Relaxed structures: AgSi on amorphous Al2O3

The learned potential PET-MAD made the oxide and the electrode by melting and quenching. DFT then relaxed the atoms toward forces of 0.1 eV/Å.

A periodic stack of oxide and electrode (Ag39Al58O87Si39), relaxed in r2SCAN:
223
Lattice="10.5 0 0 0 10.5 0 0 0 28.6594" pbc="T T T"
O 8.506 2.217 0.111
O 0.443 6.516 0.317
Al 1.156 2.826 0.419
O 8.694 5.582 0.405
O 6.053 6.478 0.436
O 8.481 8.119 0.42
Al 8.102 9.947 0.525
O 4.037 9.999 0.46
O 2.921 2.297 0.675
Al 4.31 1.143 0.761
O 1.46 9.335 1.042
O 10.242 3.729 1.143
Al 4.757 5.532 1.176
O 0.421 1.278 1.293
Al 7.077 7.559 1.327
O 3.168 6.23 1.452
O 6.653 9.196 1.581
Al 10.073 5.444 1.653
Al 8.917 2.214 1.864
O 8.289 0.486 1.997
O 5.513 1.235 2.046
O 7.559 3.267 2.493
O 5.437 4.727 2.546
Al 1.651 9.281 2.775
Al 6.59 10.417 2.814
O 0.773 6.066 2.856
O 6.976 6.811 2.916
Al 0.423 0.893 2.975
Al 7.291 4.969 3.118
Al 2.473 6.315 3.057
Al 6.14 2.429 3.191
O 9.033 5.38 3.224
O 10.461 9.7 3.379
O 2.102 0.432 3.454
O 9.963 2.225 3.484
O 2.403 7.996 3.683
O 2.947 4.84 3.851
O 5.679 9.258 4.084
O 6.903 1.104 4.157
O 4.8 2.843 4.212
Al 4.744 4.651 4.277
Al 10.269 5.99 4.334
Al 6.18 7.545 4.295
O 4.847 6.451 4.708
O 6.694 4.539 4.75
Al 10.256 2.87 5.113
Al 10.167 9.275 5.081
O 0.414 4.558 5.219
O 0.045 7.539 5.16
Al 2.185 0.683 5.251
Al 2.226 4.632 5.489
Al 2.016 8.047 5.544
O 1.239 2.084 5.611
Al 4.92 9.843 5.635
O 7.275 7.603 5.67
O 1.307 9.696 5.734
O 3.883 0.809 5.755
Al 7.492 1.11 5.816
O 8.806 10.091 5.844
Al 4.618 2.47 5.948
O 8.694 2.55 5.871
O 2.437 6.359 5.929
O 3.758 4.016 6.125
O 3.781 8.546 6.061
Al 7.417 3.799 6.208
Al 4.156 6.8 6.372
O 6.301 2.423 6.517
O 6.394 10.245 6.557
Al 7.661 9.017 6.714
O 7.966 5.052 7.214
Al 7.175 6.567 7.257
O 5.452 6.456 7.418
O 7.815 7.993 8.09
Ag 0.917 2.525 8.22
Si 2.172 7.028 8.737
Ag 0.681 9.074 8.668
Si 3.373 2.692 9.042
Ag 4.002 5.322 9.106
Si 1.495 4.673 9.323
Ag 10.211 6.513 9.341
Si 2.288 0.533 9.431
Ag 4.898 0.226 9.617
Ag 5.725 3.039 9.659
Ag 5.34 7.801 9.702
Ag 10.165 0.847 9.907
Ag 9.409 3.698 9.869
Ag 8.733 8.887 10.172
Ag 2.933 8.775 10.491
Ag 7.64 1.411 10.873
Si 5.431 5.495 11.102
Si 6.503 9.62 11.171
Si 7.328 4.056 11.318
Si 2.998 2.179 11.382
Si 8.908 6.071 11.401
Si 1.72 4.132 11.65
Ag 0.459 8.022 11.651
Si 6.91 7.254 11.846
Si 1.609 0.277 11.862
Si 3.607 5.218 12.543
Ag 9.557 10.389 12.479
Ag 10.425 2.575 12.577
Si 2.746 7.358 12.586
Si 4.667 1.936 13.057
Si 5.383 10.182 13.135
Si 6.674 3.168 13.341
Ag 0.174 5.54 13.277
Ag 8.907 7.735 13.646
Si 8.265 1.551 13.904
Si 2.845 10.348 13.888
Si 4.215 8.252 14.159
Si 6.387 7.118 14.292
Ag 1.093 8.338 14.39
Ag 1.25 3.54 14.943
Ag 3.872 4.695 15.012
Si 6.428 4.868 14.956
Si 6.737 0.072 15.074
Si 3.482 1.94 15.106
Ag 9.445 9.979 15.401
Si 9.535 2.455 15.666
Ag 1.372 0.607 15.775
Si 7.472 8.46 15.926
Ag 1.734 6.139 16.1
Ag 9.525 6.72 16.145
Si 8.262 4.349 16.348
Si 3.596 7.934 16.396
Si 5.18 1.123 16.558
Ag 5.548 3.87 17.234
Ag 0.925 8.604 17.175
Ag 7.473 1.924 17.299
Ag 2.291 2.745 17.382
Si 4.147 5.911 17.43
Ag 0.096 4.578 17.686
Si 4.186 9.795 17.726
Ag 10.168 1.267 17.84
Si 7.772 8.631 18.271
Si 2.066 0.134 18.461
Si 7.955 4.651 18.661
Ag 6.277 6.606 18.707
Ag 1.933 6.611 18.988
Ag 9.324 6.805 18.954
Ag 3.54 4.251 19.212
Ag 5.414 1.609 19.299
Ag 7.926 0.32 19.473
Si 5.613 9.184 19.484
Ag 10.328 9.385 19.54
Si 8.925 2.735 19.646
Si 3.003 1.801 19.915
Si 3.106 8.73 19.858
Ag 0.947 3.359 19.954
Si 1.896 10.484 20.948
Ag 10.165 1.216 21.22
O 4.486 4.826 21.213
O 1.607 5.58 21.319
O 9.308 6.915 21.368
O 7.273 4.133 21.738
O 6.035 1.618 21.797
Al 6.02 5.295 21.854
O 6.387 7.006 21.96
O 7.726 9.397 21.994
Al 3.082 5.191 22.149
Al 0.21 6.248 22.098
Al 6.475 0.016 22.344
Al 8.836 3.568 22.34
Al 8.082 7.738 22.281
Al 5.081 7.869 22.896
O 4.877 9.615 22.891
Al 6.191 2.921 22.97
O 10.096 4.698 23.036
O 3.635 6.76 22.985
O 0.874 7.341 23.356
O 2.515 4.138 23.548
O 5.665 4.626 23.574
O 7.93 2.763 23.674
O 8.619 7.368 24.005
O 6.631 0.439 24.078
Al 4.595 0.304 24.201
O 4.661 2.155 24.182
Al 0.851 4.439 24.295
Al 2.401 6.869 24.341
O 5.907 7.471 24.424
O 2.682 0.631 24.548
Al 2.779 2.534 24.591
Al 5.402 5.798 24.83
Al 7.731 1.527 24.875
Al 10.257 7.357 24.861
O 0.966 2.823 24.972
O 1.028 5.946 25.242
O 2.842 8.398 25.204
Al 7.512 7.438 25.437
O 0.147 9.146 25.354
O 3.809 6.069 25.524
Al 1.842 9.836 25.488
O 9.247 1.065 25.675
O 4.871 0.175 25.981
O 7.629 9.16 26.031
Al 4.976 1.955 26.131
O 6.646 5.899 26.135
O 6.729 2.192 26.154
O 3.476 2.913 26.241
Al 10.339 2.42 26.275
Al 9.264 9.855 26.268
O 9.212 7.151 26.429
Al 3.88 7.572 26.425
O 9.567 3.869 26.746
Al 6.096 9.714 26.844
O 5.296 8.224 27.076
O 1.86 10.015 27.268
O 0.768 1.834 27.627
Al 6.189 5.351 27.72
O 2.792 7.449 27.821
O 6.92 0.228 28.047
O 5.04 2.096 28.042
Al 6.91 2.09 27.96
Al 3.505 3.376 27.955
O 9.591 10.064 28.003
O 7.007 3.913 28.083
O 4.525 4.809 28.223
Al 9.431 6.956 28.152
Al 8.793 3.939 28.284
O 1.975 4.319 28.304
Al 0.655 0.212 28.482
Al 2.752 9.1 28.506
Al 2.083 6.043 28.622

A periodic stack of oxide and electrode (Ag39Al58O87Si39), relaxed in r2SCAN:
223
Lattice="10.5 0 0 0 10.5 0 0 0 28.4918" pbc="T T T"
O 10.012 0.896 0.079
O 7.184 2.421 0.343
O 2.534 1.674 0.494
O 6.895 7.525 0.506
O 2.265 9.781 0.516
Al 2.236 7.917 0.669
Al 8.341 1.154 0.864
O 4.147 7.976 0.886
Al 0.439 9.944 0.914
O 5.156 3.605 1.168
Al 6.968 4.136 1.194
O 0.374 3.122 1.306
Al 1.482 4.621 1.368
O 2.302 6.321 1.485
O 0.626 8.26 1.626
Al 2.647 0.596 1.916
O 10.403 5.377 1.971
O 6.649 5.602 2.301
Al 7.201 7.257 2.277
O 0.936 0.39 2.464
O 8.7 0.716 2.474
O 8.013 3.653 2.514
Al 9.741 3.799 2.465
Al 4.17 3.379 2.634
Al 4.502 8.353 2.57
Al 10.494 6.99 2.66
O 2.675 4.307 2.778
O 3.653 1.736 3.028
O 6.207 8.549 3.031
O 3.645 9.814 2.97
O 8.791 7.394 3.063
Al 2.689 6.036 3.175
Al 10.088 1.012 3.458
O 4.123 6.929 3.573
O 10.12 2.788 3.883
Al 7.036 4.629 3.9
O 1.215 6.607 3.928
O 5.214 3.916 3.97
Al 4.161 0.516 4.195
O 8.938 5.212 4.546
O 5.919 0.498 4.583
Al 6.437 9.297 4.701
O 6.739 6.29 4.808
Al 8.466 6.931 4.875
O 9.95 0.245 5.062
O 7.478 3.248 5.109
Al 5.054 6.743 5.141
Al 9.218 3.632 5.2
O 7.936 8.714 5.314
Al 4.379 3.889 5.587
O 5.062 8.494 5.552
Al 6.612 1.825 5.693
Al 1.098 6.729 5.736
O 9.989 7.527 5.733
O 3.421 0.218 5.785
O 2.821 3.075 5.782
Al 9.539 9.212 5.926
O 4.283 5.525 6.037
O 2.279 7.936 6.022
O 5.101 2.437 6.37
O 0.988 5.123 6.367
O 10.075 2.814 6.502
Al 3.523 9 6.457
O 7.783 0.989 6.623
Al 9.505 1.15 6.634
Al 1.293 3.464 6.64
Al 3.464 1.671 6.89
O 10.047 10.116 7.418
O 1.741 1.95 7.573
Ag 6.54 10.479 8.498
Ag 2.983 5.453 8.901
Si 7.029 8.101 8.892
Si 3.614 8.823 8.93
Ag 8.033 5.777 9.028
Si 0.055 10.189 9.11
Si 1.704 1.444 9.226
Si 4.009 0.644 9.268
Si 7.576 3.316 9.332
Si 5.064 6.978 9.411
Si 1.377 8.193 9.59
Ag 0.477 5.915 9.836
Ag 8.697 1.053 10.05
Ag 5.283 4.595 10.073
Ag 9.243 8.177 10.095
Si 1.65 3.615 10.283
Ag 5.935 1.862 10.382
Ag 9.653 3.646 10.557
Ag 6.991 9.578 11.158
Ag 2.214 10.133 11.419
Ag 3.944 7.989 11.505
Si 7.192 4.267 11.623
Ag 6.492 6.879 11.622
Si 3.571 3.606 11.688
Si 3.993 1.289 11.823
Ag 0.45 1.691 12.03
Ag 9.047 6.022 12.01
Ag 1.174 7.641 12.121
Si 6.196 0.862 12.861
Ag 0.631 4.291 12.859
Ag 8.711 0.41 12.987
Ag 3.026 5.482 13.269
Si 0.533 10.014 13.298
Si 6.983 2.96 13.606
Ag 4.13 9.957 13.608
Si 4.824 7.149 13.694
Ag 9.389 8.195 13.675
Si 9.324 2.806 14.094
Ag 6.765 9.09 14.105
Ag 3.253 2.189 14.176
Ag 7.153 6.241 14.265
Si 0.949 6.524 14.333
Si 9.462 5.339 14.752
Ag 4.966 4.338 14.892
Si 1.122 0.005 15.533
Ag 1.671 4.045 15.543
Ag 5.774 1.4 15.581
Si 4.008 8.396 15.614
Ag 8.413 0.196 15.818
Si 3.375 0.188 16.072
Si 10.444 1.985 16.15
Ag 7.423 3.941 16.067
Si 2.074 7.164 16.334
Ag 8.477 7.882 16.252
Si 6.027 8.033 16.674
Si 9.869 4.29 16.929
Si 0.261 8.715 16.881
Ag 3.512 2.574 17.013
Si 5.703 5.752 17.013
Si 3.348 5.278 17.115
Si 6.945 0.921 17.823
Ag 10.072 6.565 18.136
Si 9.513 1.216 18.246
Ag 3.792 0.138 18.661
Si 6.327 9.267 18.675
Ag 8.129 3.172 18.845
Ag 1.549 1.748 18.96
Ag 5.404 2.636 18.997
Si 10.314 9.607 19.049
Si 2.701 4.08 19.111
Si 6.51 5.073 19.105
Ag 4.402 7.919 19.586
Ag 0.169 4.432 19.657
Ag 2.037 6.64 19.667
Si 8.243 8.335 19.735
Si 2.068 9.22 19.832
Si 8.448 5.983 20.107
Si 4.418 5.276 20.203
Al 3.54 0.608 21.234
O 7.925 8.659 21.43
O 4.855 1.959 21.459
O 2.258 9.783 21.53
O 7.747 1.012 21.622
O 10.234 3.451 21.897
O 4.704 4.654 21.852
O 10.179 0.768 22.043
O 2.449 1.917 22.064
Al 9.086 2.165 22.105
Al 8.809 10.025 22.14
O 4.91 10.088 22.134
Al 6.084 0.971 22.236
Al 7.679 6.983 22.294
Al 3.831 3.104 22.36
O 5.784 7.194 22.56
Al 0.906 10.146 22.559
Al 1.22 3.076 22.686
O 10.232 8.863 22.773
O 2.45 4.316 22.993
O 7.322 5.154 23.063
Al 5.624 5.518 23.062
Al 4.891 8.629 23.107
O 8.563 2.549 23.8
O 6.27 1.435 23.893
O 8.357 10.116 23.855
O 8.161 7.449 23.986
O 4.205 2.943 24.157
Al 8.309 4.261 24.197
O 3.421 8.57 24.16
O 1.32 10.448 24.274
O 0.89 2.69 24.438
Al 9.422 8.672 24.377
Al 3.354 4.443 24.499
O 5.795 8.947 24.611
O 4.867 5.404 24.675
Al 7.896 1.089 24.754
O 9.739 4.886 25.035
Al 1.936 8.961 25.028
Al 0.648 1.198 25.344
Al 5.255 1.948 25.289
Al 7.106 8.036 25.31
O 0.429 8.078 25.293
Al 0.648 4.028 25.561
Al 4.37 9.424 25.639
O 9.491 0.809 25.817
O 7.425 4.314 25.754
O 2.218 4.884 25.756
O 4.179 0.677 25.863
O 8.461 8.836 26.111
O 6.774 1.097 26.197
Al 5.784 5.027 26.255
O 6.671 6.734 26.484
O 2.775 9.34 26.516
O 5.175 3.313 26.694
O 1.58 1.415 26.792
Al 8.918 4.58 26.809
Al 0.203 7.586 26.989
O 10.329 3.487 27.061
O 5.424 8.973 27.088
Al 9.155 10.196 27.196
O 9.466 6.36 27.262
Al 2.741 5.523 27.387
O 4.489 5.971 27.396
Al 6.21 0.023 27.482
Al 2.998 0.492 27.534
O 1.783 7.034 27.598
Al 7.85 6.659 27.834
O 10.362 9.069 27.851
Al 5.261 7.498 28.072
O 7.703 4.935 28.241
O 4.874 0.844 28.313
Al 0.98 2.431 28.255
Al 5.442 2.51 28.288
O 2.096 4.197 28.281
O 7.733 10.309 28.324

A periodic stack of oxide and electrode (Ag39Al58O87Si39), relaxed in r2SCAN:
223
Lattice="10.5 0 0 0 10.5 0 0 0 28.8301" pbc="T T T"
O 8.503 8.569 0.044
O 6.105 0.345 0.21
O 0.636 0.876 0.245
O 5.818 7.629 0.282
Al 6.732 9.121 0.343
O 8.29 2.042 0.371
Al 6.52 6.072 0.501
Al 9.515 7.304 0.721
Al 9.812 1.608 1.106
Al 3.447 6.237 1.125
O 4.998 5.206 1.183
Al 2.119 1.571 1.265
Al 1.978 8.92 1.422
O 8.047 6.47 1.485
Al 7.103 1.072 1.639
O 0.507 7.84 1.659
O 6.029 2.437 1.948
O 3.114 2.95 1.891
Al 4.799 3.603 2.146
O 3.273 7.835 2.095
O 7.002 9.741 2.09
O 2.251 0.015 2.236
O 2.216 5.423 2.205
O 0.595 2.257 2.288
O 8.881 1.002 2.497
Al 1.093 6.602 2.9
O 10.038 5.848 3.19
Al 8.295 6.183 3.152
Al 2.43 3.805 3.326
Al 10.12 1.476 3.629
O 4.192 4.335 3.68
O 7.934 4.59 3.836
Al 6.976 9.199 3.757
Al 3.648 8.021 3.918
Al 2.31 0.42 3.984
O 8.128 7.716 4.021
O 5.509 8.219 4.088
O 1.726 7.586 4.216
O 2.687 2.106 4.314
Al 9.892 4.557 4.424
O 1.232 4.515 4.533
O 0.58 0.277 4.575
O 3.367 9.679 4.623
O 9.804 2.767 4.718
O 7.236 0.111 4.766
O 3.928 6.754 5.228
Al 4.406 5.041 5.264
O 5.448 2.433 5.465
Al 7.452 4.485 5.565
Al 5.557 7.437 5.738
Al 8.652 7.392 5.723
Al 3.759 2.303 5.776
O 6.04 5.53 5.769
O 8.97 5.6 5.789
Al 6.767 1.392 5.855
Al 1.282 7.617 5.948
O 10.088 8.365 5.992
O 3.296 4.006 6.198
Al 0.28 10.019 6.205
O 7.873 2.869 6.308
Al 1.595 4.554 6.33
O 7.158 7.984 6.409
Al 9.632 2.51 6.491
Al 3.475 9.804 6.458
O 1.808 9.18 6.665
O 3.348 0.968 6.763
O 1.494 6.194 6.831
O 4.872 8.793 6.876
O 0.334 3.597 7.031
O 9.98 0.837 7.111
O 6.763 0.434 7.417
Al 6.484 9.121 7.666
Ag 2.981 6.044 8.779
Si 9.624 0.859 8.975
Si 7.267 1.143 8.982
Ag 2.487 2.974 9.085
Ag 9.689 4.301 9.092
Ag 5.861 6.275 9.343
Ag 10.194 7.005 9.441
Si 4.549 4.192 9.486
Si 7.783 7.963 9.501
Ag 7.06 3.482 9.961
Si 10.275 9.389 10.004
Ag 4.777 1.654 10.075
Si 0.404 2.369 10.232
Ag 2.204 0.424 10.256
Ag 2.081 8.174 10.289
Si 8.172 5.71 10.473
Si 6.798 9.837 10.451
Si 4.351 9.55 10.579
Ag 1.297 4.938 10.787
Ag 3.886 6.319 11.481
Si 4.556 3.833 11.854
Si 8.884 10.14 11.853
Ag 9.269 3.233 12.117
Ag 6.988 1.48 12.185
Ag 6.529 7.211 12.194
Si 0.84 1.453 12.425
Si 9.351 6.319 12.48
Si 1.214 6.807 12.511
Si 4.697 0.523 12.571
Ag 1.051 9.44 12.643
Si 4.304 8.527 12.794
Si 3.04 2.235 12.989
Ag 6.688 4.182 13.041
Si 8.589 8.384 13.347
Ag 2.48 4.784 13.452
Ag 9.093 1.096 13.989
Ag 6.271 9.415 14.099
Si 9.179 4.761 14.215
Ag 4.9 6.152 14.265
Ag 2.542 7.851 14.548
Ag 0.521 2.956 14.642
Ag 6.356 1.557 15.023
Ag 3.598 10.446 14.971
Si 0.744 5.62 15.148
Si 0.931 9.908 15.157
Ag 3.686 2.808 15.345
Si 7.185 5.281 15.346
Si 9.137 8.656 15.618
Ag 4.83 8.153 16.302
Si 5.912 3.611 16.369
Si 0.684 7.632 16.393
Si 7.131 9.98 16.444
Si 4.02 5.171 16.477
Si 7.332 7.329 16.524
Ag 1.651 1.432 16.599
Ag 9.502 0.546 16.716
Ag 9.054 3.803 16.776
Si 1.837 4.242 16.8
Si 3.635 10.443 17.508
Ag 3.138 8.218 18.488
Ag 1.037 10.018 18.534
Si 6.322 3.023 18.585
Ag 8.641 6.386 18.65
Si 6.15 7.456 18.606
Ag 0.018 2.347 18.735
Si 4.176 5.867 18.734
Si 0.443 7.562 18.75
Si 6.543 9.77 18.82
Ag 8.988 9.194 19.03
Si 5.038 1.037 19.082
Ag 8.108 1.225 19.198
Si 1.901 4.015 19.201
Ag 2.591 1.564 19.332
Si 8.412 3.726 19.336
Ag 4.256 3.581 19.889
Ag 6.372 5.311 19.876
Si 2.13 6.362 19.953
Ag 10.402 4.969 20.263
Al 8.467 9.942 21.511
O 2.636 6.748 21.623
O 10.17 9.052 21.659
O 9.466 0.877 21.94
Al 8.155 2.134 21.886
O 2.373 10.033 21.902
O 7.112 0.528 22.061
Al 0.532 0.033 22.25
O 1.304 1.807 22.228
O 6.603 5.962 22.16
Al 3.16 8.463 22.234
O 5.001 8.751 22.17
O 4.63 1.35 22.346
O 6.842 3.336 22.299
O 9.414 6.016 22.304
O 3.725 3.835 22.374
Al 2.903 1.178 22.501
O 7.864 8.481 22.498
O 9.221 3.428 22.604
Al 7.949 4.852 22.603
Al 6.337 7.576 22.648
Al 9.52 7.733 22.566
Al 5.617 10.424 22.696
Al 5.206 3.028 22.825
Al 2.769 5.195 22.937
Al 0.379 3.084 23.037
O 1.061 4.735 23.319
O 2.863 8.244 23.958
O 0.616 10.133 24.004
Al 10.132 5.718 24.105
O 10.462 7.499 24.079
O 2.895 1.201 24.296
O 3.6 5.704 24.343
O 8.239 5.376 24.353
O 5.938 7.455 24.429
O 5.407 10.329 24.448
O 5.489 2.67 24.563
O 0.352 2.469 24.702
Al 4.112 7.235 24.835
Al 1.241 8.565 24.867
Al 1.327 0.859 25.07
Al 4.431 1.317 25.145
Al 7.024 6.273 25.293
O 10.434 5.208 25.864
Al 5.325 3.656 26.049
Al 5.484 9.479 26.037
O 5.909 5.236 26.064
O 1.909 9.792 26.107
Al 0.149 3.359 26.236
O 1.608 7.283 26.228
O 3.77 2.867 26.269
O 4.263 8.179 26.351
O 8.235 6.949 26.464
O 4.67 0.426 26.679
O 1.163 1.598 26.752
O 9.951 9.604 26.889
O 9.065 3.545 27.036
O 6.916 9.282 26.969
Al 8.532 8.66 27.079
Al 8.983 5.433 27.162
Al 1.247 5.885 27.301
Al 2.726 8.192 27.264
Al 2.497 2.625 27.369
O 1.47 4.054 27.409
O 6.062 2.732 27.487
Al 0.89 10.351 27.554
Al 5.032 1.348 28.113
Al 7.661 3.219 28.072
O 7.528 4.98 28.328
O 10.19 6.209 28.292
O 2.686 6.579 28.37
O 2.06 9.243 28.544
O 3.282 1.665 28.637

A periodic stack of oxide and electrode (Ag39Al58O87Si39), relaxed in r2SCAN:
223
Lattice="10.5 0 0 0 10.5 0 0 0 28.5686" pbc="T T T"
O 7.86 3.207 0.054
O 8.797 5.799 0.079
O 8.125 0.477 0.194
Al 4.793 5.191 0.448
O 5.204 3.397 0.638
Al 7.574 7.052 0.641
O 5.79 6.597 0.672
O 3.072 5.333 0.917
O 4.5 0.727 1.033
O 3.67 8.549 1.018
Al 1.997 7.618 1.143
Al 2.808 10.184 1.23
Al 0.687 2.119 1.312
O 0.538 6.386 1.267
Al 6.808 3.266 1.501
O 6.931 8.606 1.56
O 1.488 3.548 1.807
O 1.315 9.178 1.79
Al 8.435 0.714 1.874
O 2.078 1.163 1.942
Al 5.225 8.109 1.866
O 6.909 1.599 2.32
O 9.781 1.811 2.337
O 8.288 6.745 2.326
Al 2.012 5.159 2.439
O 9.135 9.8 2.549
Al 5.309 0.815 2.611
O 6.639 4.571 2.584
Al 9.978 6.339 2.713
O 2.478 6.881 2.752
Al 8.115 8.454 2.924
Al 2.67 2.538 3.05
O 5.16 9.632 3.08
O 3.206 4.221 3.443
O 5.106 7.069 3.383
Al 0.49 9.211 3.433
O 4.275 1.809 3.636
O 0.503 5.256 3.644
Al 6.413 5.803 3.796
O 9.877 7.788 3.813
Al 10.295 1.602 4.027
Al 3.302 7.479 4.205
O 1.435 2.191 4.291
O 2.058 8.857 4.352
O 7.362 8.462 4.543
O 10.459 10.46 4.622
Al 5.735 9.224 4.737
O 8.979 2.294 4.944
Al 3.827 4.636 5.033
O 7.807 5.901 5.046
O 6.053 0.432 5.239
O 5.489 5.092 5.162
O 2.731 6.043 5.312
Al 4.712 1.8 5.444
Al 0.988 5.423 5.35
Al 8.839 7.4 5.38
O 4.215 8.582 5.503
Al 7.489 1.499 5.75
O 6.273 2.773 5.9
O 3.533 3.166 5.939
Al 2.67 9.59 5.854
Al 1.949 2.271 6.029
O 3.203 0.772 6.052
O 10.422 6.563 6.101
O 0.865 3.886 6.208
Al 6.968 4.529 6.178
Al 10.093 10.375 6.42
Al 9.834 2.946 6.467
O 9.305 8.687 6.563
O 0.445 1.53 6.778
O 8.494 0.64 6.86
O 8.462 3.863 6.947
O 1.215 9.342 6.893
Al 0.247 7.866 7.268
Ag 4.031 6.744 7.637
Ag 6.8 6.981 8.063
Ag 7.01 9.924 8.207
Ag 4.381 0.473 8.463
Ag 5.582 4.578 8.603
Ag 2.595 4.621 8.881
Ag 8.61 4.998 8.887
Ag 1.973 7.256 9.389
Si 9.907 7.09 9.515
Ag 6.609 1.935 9.599
Si 4.025 2.716 9.582
Ag 4.848 8.496 9.633
Si 7.826 8.407 10.028
Ag 1.535 2.108 10.099
Ag 2.431 10.023 10.206
Ag 0.349 4.855 10.507
Ag 9.047 2.666 10.574
Si 8.164 0.2 10.767
Ag 4.239 5.963 10.855
Si 0.059 0.127 11.04
Ag 7.024 4.824 11.178
Ag 4.992 0.358 11.273
Si 0.323 8.233 11.375
Si 5.249 3.194 11.507
Si 6.315 7.278 11.463
Ag 8.945 6.626 11.914
Si 2.498 7.519 11.92
Ag 2.773 3.804 12.091
Si 0.355 3.089 12.369
Si 3.523 9.458 12.672
Si 7.023 10.461 12.864
Si 0.167 0.854 13.281
Ag 7.363 3.114 13.299
Si 9.38 4.637 13.353
Ag 4.742 1.901 13.622
Ag 4.917 4.976 13.553
Si 2.476 5.999 13.648
Si 6.774 8.201 13.581
Si 2.224 2.126 14
Si 1.888 10.041 14.274
Ag 9.111 7.781 14.403
Si 4.741 8.882 14.586
Si 0.481 5.532 14.847
Si 7.118 1.056 15.067
Ag 7.119 5.854 15.085
Si 9.44 0.79 15.265
Si 3.788 0.443 15.492
Si 3.511 7.131 15.492
Si 1.525 3.582 15.711
Ag 8.743 3.57 15.726
Ag 5.939 3.276 15.761
Ag 1.057 7.93 15.754
Si 4.873 5.49 16.411
Si 9.323 9.263 16.494
Si 0.138 2.069 16.811
Ag 9.39 6.288 16.893
Si 7.082 9.889 17.007
Si 3.296 3.902 17.174
Si 3.904 1.633 17.57
Ag 3.023 8.907 17.565
Ag 6.538 1.679 18.055
Ag 7.441 4.422 18.102
Si 1.71 0.896 18.22
Si 5.436 8.609 18.314
Si 0.453 9.36 18.355
Si 9.065 2.514 18.489
Si 5.668 6.242 18.476
Si 8.853 0.102 18.716
Ag 1.161 7.012 18.683
Ag 10.238 4.677 19.013
Si 2.294 4.78 19.134
Ag 7.918 6.888 19.315
Ag 4.37 0.105 19.64
Ag 4.944 3.248 19.603
Ag 1.276 2.583 20.014
Ag 7.062 9.757 20.124
Si 4.164 5.617 20.251
Ag 5.215 7.905 20.796
O 9.373 6.251 20.982
O 0.211 0.889 21.527
O 3.017 0.529 21.683
Al 10.232 7.49 21.905
O 1.257 8.479 21.994
Al 1.432 10.274 21.996
O 7.862 1.891 22.091
Al 9.05 4.947 22.099
O 10.182 3.577 22.343
Al 9.55 1.831 22.354
O 7.365 4.585 22.426
O 4.989 3.015 22.534
Al 3.582 1.9 22.575
O 0.865 6.125 22.695
O 9.051 8.463 22.699
Al 6.736 2.965 22.79
O 2.595 3.386 22.93
O 6.259 7.453 22.902
Al 1.142 4.361 23.054
Al 2.112 7.34 23.261
O 3.604 8.431 23.436
Al 4.124 4.366 23.49
O 3.343 5.991 23.565
Al 7.563 8.592 23.559
O 9.021 5.798 23.705
Al 7.227 6.014 23.687
O 1.593 10.461 23.81
Al 4.763 7.1 23.931
O 4.078 1.034 24.131
O 9.523 1.232 24.096
O 5.651 5.312 24.133
O 7 10.101 24.072
Al 3.266 9.969 24.196
O 6.673 2.322 24.548
Al 7.831 0.949 24.684
O 0.752 4.607 24.75
Al 10.36 6.198 24.821
Al 0.461 0.683 24.933
O 1.125 7.55 24.893
O 7.534 7.435 24.951
Al 5.025 2.068 25.229
O 4.303 3.66 25.189
O 4.963 7.035 25.739
O 1.101 2.091 25.848
Al 5.123 5.184 25.946
O 3.179 9.351 25.858
Al 0.331 3.695 26.17
Al 1.547 8.589 26.344
O 8.107 0.67 26.424
O 9.697 5.961 26.418
Al 6.588 7.468 26.441
O 0.653 10.157 26.365
O 9.151 3.312 26.551
O 6.755 5.439 26.728
O 4.824 1.298 26.845
O 5.819 9.301 27.08
Al 4.236 10.043 27.101
Al 1.479 1.131 27.339
Al 8.291 4.734 27.319
O 4.108 4.94 27.374
O 0.973 4.633 27.572
Al 7.465 9.85 27.564
Al 8.745 1.887 27.694
O 7.822 8.078 27.679
O 1.34 7.581 27.818
O 2.693 2.555 28.025
Al 0.034 6.2 28.029
O 2.686 10.471 28.018
Al 2.58 4.324 28.098
O 0.056 1.675 28.303
Al 4.338 2.04 28.421
